Relaxed crystal structures

ZnV2O6 (C2), relaxed in r2SCAN:
{"group": "C2", "cell": {"a": 7.754, "b": 8.95, "c": 5.806, "beta": 100.33}, "sites": [["Zn", "2a", 0, 0.215, 0], ["V", "4c", 0.1104, 0.8908, 0.7815], ["O", "2a", 0, 0.8194, 0], ["O", "2b", 0, 0.8366, 0.5], ["O", "4c", 0.1046, 0.0742, 0.81], ["O", "4c", 0.1841, 0.3311, 0.1725]]}

MnV2O6 (C2), relaxed in r2SCAN:
{"group": "C2", "cell": {"a": 7.91, "b": 9.113, "c": 5.811, "beta": 100.62}, "sites": [["Mn", "2a", 0, 0.217, 0], ["V", "4c", 0.1079, 0.8922, 0.7819], ["O", "2a", 0, 0.8215, 0], ["O", "2b", 0, 0.8377, 0.5], ["O", "4c", 0.1011, 0.0733, 0.8085], ["O", "4c", 0.1892, 0.3341, 0.1684]]}

HgV2O6 (C2), relaxed in r2SCAN:
{"group": "C2", "cell": {"a": 8.219, "b": 8.519, "c": 5.784, "beta": 94.96}, "sites": [["Hg", "2a", 0, 0.235, 0], ["V", "4c", 0.1087, 0.8222, 0.7668], ["O", "2a", 0, 0.7544, 0], ["O", "2b", 0, 0.7696, 0.5], ["O", "4c", 0.1244, 0.0097, 0.789], ["O", "4c", 0.2028, 0.237, 0.2162]]}

MgV2O6 (C2), relaxed in r2SCAN:
{"group": "C2", "cell": {"a": 7.869, "b": 8.96, "c": 5.806, "beta": 100.7}, "sites": [["Mg", "2a", 0, 0.215, 0], ["V", "4c", 0.1073, 0.889, 0.7818], ["O", "2a", 0, 0.8152, 0], ["O", "2b", 0, 0.8315, 0.5], ["O", "4c", 0.0986, 0.0721, 0.8039], ["O", "4c", 0.1896, 0.3317, 0.1688]]}

CoV2O6 (C2), relaxed in r2SCAN:
{"group": "C2", "cell": {"a": 7.817, "b": 8.794, "c": 5.819, "beta": 101.06}, "sites": [["Co", "2a", 0, 0.215, 0], ["V", "4c", 0.1069, 0.8854, 0.7833], ["O", "2a", 0, 0.8086, 0], ["O", "2b", 0, 0.8279, 0.5], ["O", "4c", 0.0951, 0.0726, 0.8109], ["O", "4c", 0.1859, 0.3293, 0.1644]]}
